Relaxed structures: Pnnm PtGe2(010) on Fm-3m KBr(100)

5 cells of PtGe2(010) on 4 of KBr(100), with [101] along [001]; the film is strained by +1.7% and −0.4% in the plane and −0.4% along its normal. The learned potential PET-MAD placed the film on the substrate, for up to three pairs of terminations. DFT then relaxed up to 6 Å on each side of the interface, with the rest of the substrate held and the rest of the film rigid, and the same atoms of each slab alone.

The interface (24 Br, 40 Ge, 24 K and 20 Pt atoms), relaxed in r2SCAN+rVV10:
108
Lattice="4.6282 4.6282 0 -9.2563 9.2563 0 0 0 43.2" pbc="T T F"
K -2.313 2.314 6.586
K 2.315 2.314 6.586
Br 0 4.626 6.569
K -6.941 6.942 6.586
K -2.313 6.942 6.586
Br -4.628 9.254 6.569
Br 0 9.254 6.569
Br -4.628 13.882 6.569
K -4.617 4.636 9.84
K 0.012 4.636 9.84
K -9.245 9.264 9.84
K -4.617 9.264 9.84
Br 2.309 2.313 9.851
Br -2.319 6.941 9.851
Br 2.309 6.941 9.851
Br -2.319 11.569 9.851
Br 0 0 13.121
K -2.314 2.314 13.121
K 2.314 2.314 13.121
Br -4.628 4.628 13.121
Br 0 4.628 13.121
K -6.942 6.942 13.121
K -2.314 6.942 13.121
Br -4.628 9.256 13.121
K 0 0 16.393
Br -2.314 2.314 16.393
Br 2.314 2.314 16.393
K -4.628 4.628 16.393
K 0 4.628 16.393
Br -6.942 6.942 16.393
Br -2.314 6.942 16.393
K -4.628 9.256 16.393
Br 0.003 0.02 19.596
K 2.308 2.345 19.607
Br -4.627 9.226 19.571
K -2.324 11.549 19.638
K -2.283 2.368 19.736
K -2.324 6.892 19.738
Br 0.035 4.681 19.783
Br -0.03 9.226 19.763
K -4.725 9.245 22.715
Br 2.317 2.324 22.787
K -9.167 9.251 22.782
Br -2.347 11.524 22.875
Br -2.211 2.497 23.095
K -0.157 9.202 23.144
Br -2.373 6.784 23.171
K 0.19 4.687 23.275
Ge 3.444 4.697 25.864
Ge -3.958 8.805 25.88
Ge -4.894 11.393 25.93
Ge -2.951 6.094 26.126
Ge -2.409 2.919 26.17
Pt 1.267 5.365 26.744
Pt -5.252 6.869 26.72
Pt 0.239 8.859 26.695
Pt 2.094 2.741 26.776
Pt -6.226 9.423 26.773
Ge -0.27 3.571 27.308
Ge -0.837 6.633 27.346
Ge -2.046 9.396 27.345
Ge 0.652 0.813 27.362
Ge -2.985 12.045 27.365
Ge 3.031 3.233 28.989
Ge -3.405 4.238 28.967
Ge 2.106 5.987 28.984
Ge -4.305 7.006 28.99
Ge -5.261 9.747 28.997
Pt -0.207 0.597 29.712
Pt -1.167 3.356 29.655
Pt -2.001 6.23 29.652
Pt -2.95 9.018 29.702
Pt -3.9 11.755 29.696
Ge 1.138 2.616 30.482
Ge 0.224 5.37 30.477
Ge -6.215 6.361 30.472
Ge -0.66 8.217 30.468
Ge -7.159 9.114 30.48
Ge -2.087 3.086 31.989
Ge 3.467 4.937 31.989
Ge -3.012 5.863 31.989
Ge -3.938 8.64 31.989
Ge -4.864 11.417 31.989
Pt 2.113 2.945 32.788
Pt 1.187 5.722 32.788
Pt -5.292 6.648 32.788
Pt 0.262 8.499 32.788
Pt -6.218 9.425 32.788
Ge 0.722 0.936 33.52
Ge -0.203 3.713 33.52
Ge -1.129 6.49 33.52
Ge -2.054 9.267 33.52
Ge -2.98 12.044 33.52
Ge 3.07 3.258 35.123
Ge -3.41 4.184 35.123
Ge 2.144 6.035 35.123
Ge -4.335 6.961 35.123
Ge -5.261 9.738 35.123
Pt -0.172 0.637 35.79
Pt -1.098 3.414 35.79
Pt -2.024 6.191 35.79
Pt -2.949 8.967 35.79
Pt -3.875 11.744 35.79
Ge 1.144 2.62 36.611
Ge 0.219 5.397 36.611
Ge -6.261 6.323 36.611
Ge -0.707 8.174 36.611
Ge -7.187 9.1 36.611

The strained slab of Pnnm PtGe2(010) alone (40 Ge and 20 Pt atoms), relaxed in r2SCAN+rVV10:
60
Lattice="4.6282 4.6282 0 -9.2563 9.2563 0 0 0 24" pbc="T T F"
Ge -4.882 11.484 6.581
Ge -2.071 2.85 6.659
Ge 3.457 4.92 6.743
Ge -3.899 8.868 7.072
Ge -3.278 5.754 7.171
Pt 2.163 2.949 7.584
Pt 1.199 5.527 7.608
Pt -5.323 6.997 7.632
Pt 0.4 8.173 7.583
Pt -6.217 9.625 7.6
Ge 0.71 0.954 8.208
Ge -0.236 3.59 8.19
Ge -1.122 6.385 8.199
Ge -1.751 9.39 8.203
Ge -3.025 12.134 8.166
Ge 3.079 3.273 9.831
Ge -3.42 4.142 9.827
Ge 2.131 5.994 9.827
Ge -5.227 9.787 9.838
Ge -4.317 6.989 9.871
Pt -0.177 0.651 10.549
Pt -1.127 3.368 10.543
Pt -2.043 6.138 10.526
Pt -2.926 8.99 10.501
Pt -3.879 11.796 10.546
Ge 1.187 2.64 11.327
Ge 0.243 5.38 11.329
Ge -6.226 6.356 11.331
Ge -0.68 8.164 11.326
Ge -7.13 9.129 11.321
Ge -2.07 3.09 12.841
Ge 3.483 4.941 12.841
Ge -2.996 5.867 12.841
Ge -3.922 8.643 12.841
Ge -4.847 11.42 12.841
Pt 2.129 2.949 13.639
Pt 1.204 5.726 13.639
Pt -5.276 6.651 13.639
Pt 0.278 8.503 13.639
Pt -6.201 9.428 13.639
Ge 0.739 0.94 14.372
Ge -0.187 3.717 14.372
Ge -1.112 6.494 14.372
Ge -2.038 9.271 14.372
Ge -2.964 12.047 14.372
Ge 3.086 3.262 15.974
Ge -3.393 4.187 15.974
Ge 2.16 6.039 15.974
Ge -4.319 6.964 15.974
Ge -5.245 9.741 15.974
Pt -0.156 0.64 16.642
Pt -1.082 3.417 16.642
Pt -2.007 6.194 16.642
Pt -2.933 8.971 16.642
Pt -3.858 11.748 16.642
Ge 1.16 2.624 17.463
Ge 0.235 5.401 17.463
Ge -6.245 6.326 17.463
Ge -0.691 8.177 17.463
Ge -7.17 9.103 17.463
